Relaxed surfaces of Ni2TiGa (Fm-3m)

Miller indices refer to the conventional cell with roughly a = 5.8 Å. A slab's termination, or an adsorbate's site, needn't be the most stable one. Unless it was free, the lattice is the bulk crystal's, which may come from another functional.

A (110) slab (7 Ga, 14 Ni and 7 Ti atoms), relaxed in PBEsol:
28
Lattice="4.109 0 0 0 5.811 0 0 0 27.0269" pbc="T T F"
Ti 0 0 7.305
Ga 0 2.905 7.316
Ni 2.054 1.483 7.479
Ni 2.054 4.328 7.479
Ga 2.054 0 9.422
Ni 0 1.383 9.355
Ti 2.054 2.905 9.401
Ni 0 4.428 9.355
Ga 0 2.905 11.434
Ti 0 0 11.457
Ni 2.054 1.469 11.468
Ni 2.054 4.342 11.468
Ga 2.054 0 13.513
Ni 0 1.44 13.513
Ti 2.054 2.905 13.513
Ni 0 4.371 13.513
Ti 0 0 15.569
Ni 2.054 1.469 15.559
Ga 0 2.905 15.593
Ni 2.054 4.342 15.559
Ga 2.054 0 17.605
Ti 2.054 2.905 17.625
Ni 0 1.383 17.671
Ni 0 4.428 17.671
Ni 2.054 1.483 19.547
Ni 2.054 4.328 19.547
Ti 0 0 19.722
Ga 0 2.905 19.711

A (331) slab (16 Ga, 32 Ni and 16 Ti atoms), relaxed in PBEsol:
64
Lattice="4.109 0 0 0 17.9106 0 0 0 25.365" pbc="T T F"
Ti 0 17.89 7.509
Ni 2.054 16.488 7.889
Ga 2.054 6.053 8.048
Ni 0 7.349 7.95
Ga 0 15.06 8.012
Ni 0 4.724 8.493
Ni 2.054 13.735 8.503
Ti 2.054 3.294 8.63
Ti 0 12.277 8.641
Ni 0 1.93 8.967
Ni 2.054 10.911 9.132
Ga 0 9.474 9.211
Ga 2.054 0.542 9.309
Ni 2.054 8.147 9.482
Ni 0 16.997 9.671
Ti 0 6.634 10.013
Ti 2.054 15.551 10.07
Ni 0 14.06 10.343
Ni 2.054 5.102 10.379
Ga 0 3.769 10.705
Ga 2.054 12.723 10.729
Ni 0 11.314 10.948
Ni 2.054 2.396 10.978
Ti 0 0.949 11.328
Ti 2.054 9.875 11.311
Ni 0 8.507 11.708
Ni 2.054 17.45 11.696
Ga 2.054 7.088 11.964
Ga 0 16.014 12.026
Ni 0 5.705 12.338
Ni 2.054 14.626 12.371
Ti 2.054 4.263 12.696
Ti 0 13.176 12.669
Ni 0 2.814 12.994
Ni 2.054 11.734 13.027
Ga 2.054 1.426 13.339
Ga 0 10.351 13.401
Ni 2.054 8.932 13.657
Ni 0 17.9 13.669
Ti 2.054 16.49 14.037
Ti 0 7.564 14.054
Ni 2.054 6.125 14.417
Ni 0 15.043 14.387
Ga 0 4.717 14.636
Ga 2.054 13.67 14.66
Ni 2.054 3.38 15.022
Ni 0 12.337 14.986
Ti 0 1.888 15.295
Ti 2.054 10.805 15.352
Ni 2.054 0.442 15.694
Ni 0 9.293 15.883
Ga 0 16.898 16.056
Ni 0 6.528 16.233
Ga 2.054 7.965 16.154
Ni 2.054 15.509 16.398
Ti 2.054 5.162 16.724
Ti 0 14.145 16.735
Ni 0 3.704 16.862
Ni 2.054 12.715 16.872
Ga 0 11.386 17.317
Ga 2.054 2.379 17.353
Ni 2.054 10.09 17.415
Ni 0 0.951 17.476
Ti 2.054 17.46 17.856

A (111) slab (5 Ga, 10 Ni and 5 Ti atoms), relaxed in PBEsol with the first 10 atoms held:
20
Lattice="4.109 0 0 -2.0545 3.5585 0 0 0 30.6361" pbc="T T F"
Ni 2.054 1.186 11.544
Ga 0 0 12.382
Ni 0 2.372 13.221
Ti 2.054 1.186 14.06
Ni 0 0 14.899
Ga 0 2.372 15.737
Ni 2.054 1.186 16.576
Ti 0 0 17.415
Ni 0 2.372 18.254
Ga 2.054 1.186 19.092
Ti 0 0 7.456
Ni 0 2.372 8.18
Ga 2.054 1.186 8.967
Ni 0 0 9.822
Ti 0 2.372 10.701
Ni 0 0 19.898
Ti 0 2.372 20.759
Ni 2.054 1.186 21.713
Ga 0 0 22.46
Ni 0 2.372 22.965

A (211) slab (9 Ga, 18 Ni and 9 Ti atoms), relaxed in PBEsol:
36
Lattice="4.109 0 0 0 10.0649 0 0 0 24.1893" pbc="T T F"
Ga 0 5.106 7.426
Ti 0 10.039 7.438
Ni 0 2.631 7.579
Ni 0 7.575 7.58
Ga 2.054 1.637 8.427
Ti 2.054 6.665 8.449
Ni 2.054 9.177 8.443
Ni 2.054 4.148 8.496
Ni 0 0.794 9.695
Ti 0 3.329 9.73
Ni 0 5.835 9.832
Ga 0 8.371 9.789
Ni 2.054 2.483 10.916
Ga 2.054 4.993 10.897
Ni 2.054 7.494 10.877
Ti 2.054 10.041 10.891
Ga 0 1.677 12.095
Ni 0 4.187 12.074
Ti 0 6.71 12.095
Ni 0 9.233 12.115
Ni 2.054 0.872 13.273
Ti 2.054 3.379 13.298
Ni 2.054 5.926 13.312
Ga 2.054 8.427 13.292
Ga 0 5.049 14.4
Ni 0 7.585 14.357
Ti 0 0.026 14.46
Ni 0 2.561 14.495
Ni 2.054 4.243 15.747
Ti 2.054 6.755 15.74
Ni 2.054 9.272 15.693
Ga 2.054 1.718 15.762
Ni 0 0.724 16.611
Ni 0 5.845 16.609
Ti 0 3.381 16.751
Ga 0 8.314 16.764
